Relaxed surfaces of K2PbCl6 (Fm-3m)

Miller indices refer to the conventional cell with roughly a = 9.9 Å. A slab's termination, or an adsorbate's site, needn't be the most stable one. Unless it was free, the lattice is the bulk crystal's, which may come from another functional.

A (111) slab (18 Cl, 6 K and 3 Pb atoms), relaxed in r2SCAN+rVV10 with the first 9 atoms held:
27
Lattice="7.084 0 0 -3.542 6.135 0 0 0 30.0436" pbc="T T F"
K 0 0 13.576
Cl 3.542 0.016 13.564
Cl 1.785 3.059 13.564
Cl 5.299 3.059 13.564
Pb 0 4.09 15.022
Cl 0 2.029 16.479
K 3.542 2.045 16.468
Cl -1.785 5.121 16.479
Cl 1.785 5.121 16.479
Cl 0 2.106 7.803
Cl -1.719 5.082 7.803
Cl 1.719 5.082 7.803
K 3.542 2.045 8.206
Pb 0 0 9.174
Cl 1.762 1.017 10.705
Cl 5.322 1.017 10.705
K 0 4.09 10.704
Cl 3.542 4.1 10.705
Cl 1.78 1.028 19.339
Cl 5.304 1.028 19.339
K 0 4.09 19.34
Cl 3.542 4.08 19.339
Pb 3.542 2.045 20.869
K 0 0 21.838
Cl -1.719 3.098 22.241
Cl 1.719 3.098 22.241
Cl 0 6.074 22.241

A (331) slab (30 Cl, 10 K and 5 Pb atoms), relaxed in r2SCAN+rVV10 with the first 17 atoms held:
45
Lattice="7.084 0 0 3.542 15.4393 0 0 0 28.2288" pbc="T T F"
Cl 3.542 4.856 12.395
K 7.084 4.876 12.391
Cl 5.299 12.592 12.377
Cl 8.869 12.592 12.377
K 0 0 13.54
Cl 3.542 0.02 13.535
Cl 5.327 7.723 13.554
Cl 8.841 7.723 13.554
Pb 7.084 13.002 14.114
Cl 1.785 2.841 14.675
Cl 5.299 2.841 14.675
Cl 7.084 10.544 14.694
K 3.542 10.564 14.689
K 3.542 5.688 15.838
Cl 7.084 5.708 15.834
Cl 5.299 13.411 15.852
Cl 8.869 13.411 15.852
Cl 1.895 1.217 7.857
Cl 5.189 1.217 7.857
Cl 7.084 4.09 8.987
K 3.542 3.873 9.284
Pb 7.084 1.605 9.436
Cl 1.719 6.896 10.096
Cl 5.365 6.896 10.096
Cl 3.542 14.619 10.175
K 7.084 15.025 10.283
Cl 1.735 2.049 11.291
Cl 5.349 2.049 11.291
Cl 3.542 9.81 11.301
K 7.084 9.515 11.571
Pb 3.542 7.328 11.772
Pb 7.084 3.235 16.457
K 3.542 1.049 16.658
Cl 7.084 0.754 16.927
Cl 5.277 8.515 16.938
Cl 8.891 8.515 16.938
K 7.084 10.978 17.946
Cl 1.823 3.667 18.133
Cl 5.261 3.667 18.133
Cl 3.542 11.384 18.054
Pb 3.542 8.959 18.793
K 7.084 6.691 18.945
Cl 3.542 6.474 19.241
Cl 5.437 9.347 20.372
Cl 8.731 9.347 20.372

A (110) slab (18 Cl, 6 K and 3 Pb atoms), relaxed in r2SCAN+rVV10 with the first 13 atoms held:
27
Lattice="7.084 0 0 0 10.0184 0 0 0 26.2146" pbc="T T F"
Cl 1.757 5.009 11.322
Cl 5.327 5.009 11.322
Cl 1.785 0 11.351
Cl 5.299 0 11.351
K 0 2.505 13.107
Cl 3.542 2.484 13.107
Pb 3.542 5.009 13.107
K 0 7.514 13.107
Cl 3.542 7.534 13.107
Cl 1.785 0 14.864
Cl 5.299 0 14.864
Cl 1.757 5.009 14.893
Cl 5.327 5.009 14.893
Cl 1.882 0 7.836
Cl 5.202 0 7.836
Pb 0 0 9.479
Cl 0 2.526 9.64
Cl 0 7.492 9.64
K 3.542 2.2 9.82
K 3.542 7.818 9.82
K 3.542 2.2 16.395
K 3.542 7.818 16.395
Cl 0 2.526 16.574
Cl 0 7.492 16.574
Pb 0 0 16.735
Cl 1.882 0 18.379
Cl 5.202 0 18.379

A (211) slab (36 Cl, 12 K and 6 Pb atoms), relaxed in r2SCAN+rVV10 with the first 22 atoms held:
54
Lattice="7.084 0 0 0 17.3523 0 0 0 27.8464" pbc="T T F"
Cl 1.785 1.458 11.886
Cl 5.299 1.458 11.886
Cl 1.757 10.111 11.87
Cl 5.327 10.111 11.87
Cl 0 7.242 12.884
K 3.542 7.23 12.901
Pb 3.542 11.568 12.901
Cl 0 15.895 12.917
K 3.542 15.906 12.901
Cl 1.785 4.326 13.915
Cl 5.299 4.326 13.915
Cl 1.757 13.026 13.931
Cl 5.327 13.026 13.931
K 0 1.446 14.946
Cl 3.542 1.458 14.929
Pb 0 5.784 14.946
K 0 10.122 14.946
Cl 3.542 10.111 14.962
Cl 1.785 7.242 15.976
Cl 5.299 7.242 15.976
Cl 1.757 15.895 15.96
Cl 5.327 15.895 15.96
Cl 2.125 3.926 8.021
Cl 1 12.247 8.316
Pb 3.857 5.889 8.351
Cl 6.888 10.326 8.457
Cl 5.653 8.322 8.559
Cl 6.95 1.514 8.8
K 3.238 10.173 9.133
K 3.597 1.444 9.237
Cl 1.808 15.919 9.848
Cl 2.186 7.211 9.869
Cl 5.248 15.846 9.881
Cl 4.648 4.681 10.507
K 0.64 4.4 10.797
Cl 3.6 13.018 10.823
Pb 7.053 17.344 10.804
K 7.07 13.165 11.111
K 3.528 4.187 16.735
Pb 3.511 0.008 17.043
Cl 0.058 4.334 17.024
K 4.182 12.953 17.049
Cl 1.106 12.672 17.339
Cl 5.35 1.433 17.998
Cl 1.706 1.506 17.966
Cl 5.728 10.142 17.978
K 0.055 15.908 18.61
K 6.78 7.179 18.713
Cl 3.408 15.838 19.047
Cl 2.111 9.03 19.287
Cl 3.346 7.026 19.389
Cl 4.542 5.105 19.531
Pb 0.315 11.463 19.495
Cl 5.667 13.427 19.826

A (111) slab (24 Cl, 8 K and 4 Pb atoms), relaxed in r2SCAN+rVV10 with the first 10 atoms held:
36
Lattice="7.084 0 0 -3.542 6.135 0 0 0 35.8277" pbc="T T F"
Pb 0 4.09 15.022
Cl 0 2.029 16.479
K 3.542 2.045 16.468
Cl -1.785 5.121 16.479
Cl 1.785 5.121 16.479
Cl 1.757 1.014 19.348
Cl 5.327 1.014 19.348
Cl 3.542 4.106 19.348
K 0 4.09 19.36
Pb 3.542 2.045 20.806
Cl 0 2.106 7.803
Cl -1.719 5.082 7.803
Cl 1.719 5.082 7.803
K 3.542 2.045 8.206
Pb 0 0 9.174
Cl 1.762 1.017 10.705
Cl 5.322 1.017 10.705
K 0 4.09 10.704
Cl 3.542 4.1 10.705
K 0 0 13.576
Cl 3.542 0.016 13.564
Cl 1.785 3.059 13.564
Cl 5.299 3.059 13.564
K 0 0 22.252
Cl -1.757 3.076 22.264
Cl 1.757 3.076 22.264
Cl 0 6.118 22.264
Cl 0 2.035 25.123
K 3.542 2.045 25.124
Cl -1.78 5.118 25.123
Cl 1.78 5.118 25.123
Pb 0 0 26.653
K 0 4.09 27.622
Cl 1.824 1.053 28.025
Cl 5.261 1.053 28.025
Cl 3.542 4.029 28.025
